Relaxed point defects in Co3AlSi5 (Imm2)

Each is one defect in a periodic cell, named by the atoms that it adds and removes. Nearby atoms may have rearranged, and its site needn't be the most stable one. Unless it was free, the lattice is the bulk crystal's, which may come from another functional.

Ga in place of one Co atom (Al8Co23GaSi40), relaxed in r2SCAN:
72
Lattice="7.5748 0 -5.3669 -15.1496 0 0 0 11.3908 0" pbc="T T T"
Ga -7.572 0.002 -5.271
Co -3.771 0.002 -5.291
Co 0.003 0.002 -5.291
Co 3.778 0.002 -5.291
Si -1.881 0.002 -4.006
Si 1.888 0.002 -4.007
Si -3.769 1.928 -4.025
Si 0.003 1.921 -4.046
Si 3.776 1.928 -4.025
Si -5.663 3.833 -4.038
Si -1.891 3.814 -4.048
Si 1.898 3.814 -4.048
Si 5.671 3.833 -4.039
Al -7.571 5.697 -4.032
Al -3.779 5.697 -4.033
Al 0.003 5.697 -4.031
Al 3.786 5.697 -4.034
Si -5.663 7.562 -4.038
Si -1.891 7.58 -4.048
Si 1.898 7.58 -4.048
Si 5.671 7.562 -4.039
Si -3.769 9.467 -4.025
Si 0.003 9.474 -4.046
Si 3.776 9.467 -4.026
Si -9.62 0.002 -3.912
Si -5.523 0.002 -3.912
Si -7.572 2.097 -3.904
Si -7.571 9.299 -3.905
Co -1.888 1.95 -2.717
Co 1.895 1.95 -2.718
Co -9.47 1.954 -2.715
Co -5.674 1.953 -2.716
Co -9.469 9.441 -2.716
Co -5.674 9.441 -2.716
Co -1.888 9.445 -2.717
Co 1.895 9.445 -2.718
Co -9.47 5.697 -2.601
Co -5.673 5.697 -2.601
Co -1.892 5.697 -2.614
Co 1.899 5.697 -2.615
Si 0.004 2.007 -1.461
Si 0.004 9.388 -1.461
Al -13.151 0.002 -1.412
Al -1.993 0.002 -1.414
Si -11.35 1.897 -1.353
Si -3.794 1.897 -1.353
Si -11.349 9.498 -1.354
Si -3.794 9.498 -1.353
Al -9.456 0.002 -1.336
Al -5.687 0.002 -1.335
Si -7.571 1.887 -1.334
Si -13.243 3.801 -1.343
Si -9.471 3.789 -1.332
Si -5.672 3.788 -1.333
Si -1.9 3.801 -1.342
Si -11.36 5.697 -1.31
Si -7.572 5.697 -1.318
Si -3.783 5.698 -1.31
Si 0.004 5.697 -1.313
Si -13.243 7.593 -1.343
Si -9.471 7.606 -1.333
Si -5.672 7.606 -1.333
Si -1.899 7.593 -1.343
Si -7.571 9.508 -1.335
Co -11.366 3.755 -0.034
Co -7.571 3.764 -0.04
Co -3.777 3.755 -0.035
Co 0.004 3.756 -0.042
Co -11.365 7.64 -0.035
Co -7.572 7.631 -0.04
Co -3.777 7.64 -0.035
Co 0.004 7.639 -0.042

Ga in place of one Al atom (Al7Co24GaSi40), relaxed in r2SCAN:
72
Lattice="7.5748 0 -5.3669 -15.1496 0 0 0 11.3908 0" pbc="T T T"
Co -7.575 0 -5.29
Co -3.788 0 -5.287
Co 0 0 -5.285
Co 3.788 0 -5.287
Ga -7.575 5.695 -4.056
Si -9.468 0 -3.991
Si -5.682 0 -3.991
Si -1.893 0 -3.991
Si 1.893 0 -3.991
Si -7.575 1.911 -4.025
Si -3.788 1.914 -4.023
Si 0 1.912 -4.018
Si 3.788 1.914 -4.023
Si -5.668 3.798 -4.049
Si -1.896 3.813 -4.042
Si 1.896 3.813 -4.042
Si 5.668 3.798 -4.049
Al -3.791 5.695 -4.031
Al 0 5.695 -4.023
Al 3.791 5.695 -4.031
Si -5.668 7.592 -4.049
Si -1.896 7.578 -4.042
Si 1.896 7.578 -4.042
Si 5.668 7.592 -4.049
Si -7.575 9.48 -4.025
Si -3.788 9.476 -4.023
Si 0 9.478 -4.018
Si 3.788 9.476 -4.023
Co -9.465 1.947 -2.719
Co -5.685 1.947 -2.719
Co -1.896 1.945 -2.719
Co 1.896 1.945 -2.719
Co -9.465 9.444 -2.719
Co -5.685 9.444 -2.719
Co -1.896 9.445 -2.719
Co 1.896 9.445 -2.719
Co -9.448 5.695 -2.611
Co -5.702 5.695 -2.611
Co -1.9 5.695 -2.6
Co 1.9 5.695 -2.6
Si -11.36 1.885 -1.359
Si -7.575 1.882 -1.354
Si -3.79 1.885 -1.359
Si 0 1.885 -1.359
Si -11.36 9.506 -1.359
Si -7.575 9.509 -1.354
Si -3.79 9.506 -1.359
Si 0 9.506 -1.359
Al -9.468 0 -1.348
Al -5.682 0 -1.348
Al -1.894 0 -1.349
Al 1.894 0 -1.349
Si -13.252 3.78 -1.341
Si -9.467 3.782 -1.337
Si -5.682 3.782 -1.337
Si -1.898 3.78 -1.341
Si -11.343 5.695 -1.317
Si -7.575 5.695 -1.28
Si -3.807 5.695 -1.317
Si 0 5.695 -1.323
Si -13.252 7.611 -1.341
Si -9.467 7.609 -1.337
Si -5.682 7.609 -1.337
Si -1.898 7.611 -1.341
Co -7.575 3.749 -0.031
Co 0 3.747 -0.041
Co -11.359 3.754 -0.039
Co -3.79 3.754 -0.039
Co -11.359 7.637 -0.039
Co -7.575 7.642 -0.031
Co -3.79 7.637 -0.039
Co 0 7.644 -0.041

Ga in place of one Si atom (Al8Co24GaSi39), relaxed in r2SCAN:
72
Lattice="7.5748 0 -5.3669 -15.1496 0 0 0 11.3908 0" pbc="T T T"
Co -7.575 0 -5.292
Co -3.783 0 -5.292
Co 0 0 -5.289
Co 3.783 0 -5.292
Si -9.471 0 -3.997
Si -5.678 0 -3.997
Si -1.896 0 -3.991
Si 1.896 0 -3.991
Si -7.575 1.911 -4.025
Si -3.787 1.911 -4.023
Si 0 1.89 -3.999
Si 3.787 1.911 -4.023
Si -5.678 3.811 -4.044
Si -1.9 3.807 -4.041
Si 1.9 3.807 -4.041
Si 5.678 3.811 -4.044
Al -7.575 5.695 -4.044
Al -3.775 5.695 -4.043
Al 0 5.695 -4.016
Al 3.775 5.695 -4.043
Si -5.678 7.58 -4.044
Si -1.9 7.583 -4.041
Si 1.9 7.583 -4.041
Si 5.678 7.58 -4.044
Si -7.575 9.48 -4.025
Si -3.787 9.479 -4.023
Si 0 9.501 -3.999
Si 3.787 9.479 -4.023
Co -9.467 1.941 -2.728
Co -5.683 1.941 -2.728
Co -1.898 1.943 -2.716
Co 1.898 1.943 -2.716
Co -1.898 9.447 -2.716
Co 1.898 9.447 -2.716
Co -9.467 9.45 -2.728
Co -5.683 9.45 -2.728
Co -9.514 5.695 -2.63
Co -5.636 5.695 -2.63
Co -1.895 5.695 -2.605
Co 1.895 5.695 -2.605
Al -9.469 0 -1.352
Al -5.681 0 -1.352
Si -11.358 1.884 -1.361
Si -7.575 1.874 -1.374
Si -3.791 1.884 -1.361
Si 0 1.882 -1.361
Si -11.358 9.507 -1.361
Si -7.575 9.517 -1.374
Si -3.791 9.507 -1.361
Si 0 9.508 -1.361
Al -1.897 0 -1.348
Al 1.897 0 -1.348
Si -13.257 3.781 -1.338
Si -9.484 3.764 -1.338
Si -5.666 3.764 -1.338
Si -1.893 3.781 -1.338
Si -11.371 5.695 -1.304
Ga -7.575 5.695 -1.3
Si -3.778 5.695 -1.304
Si 0 5.695 -1.311
Si -13.257 7.609 -1.338
Si -9.484 7.627 -1.338
Si -5.666 7.627 -1.338
Si -1.893 7.609 -1.338
Co -11.368 3.748 -0.035
Co -7.575 3.693 -0.005
Co -3.782 3.748 -0.035
Co 0 3.747 -0.037
Co -11.368 7.643 -0.035
Co -3.782 7.643 -0.035
Co 0 7.644 -0.037
Co -7.575 7.698 -0.005
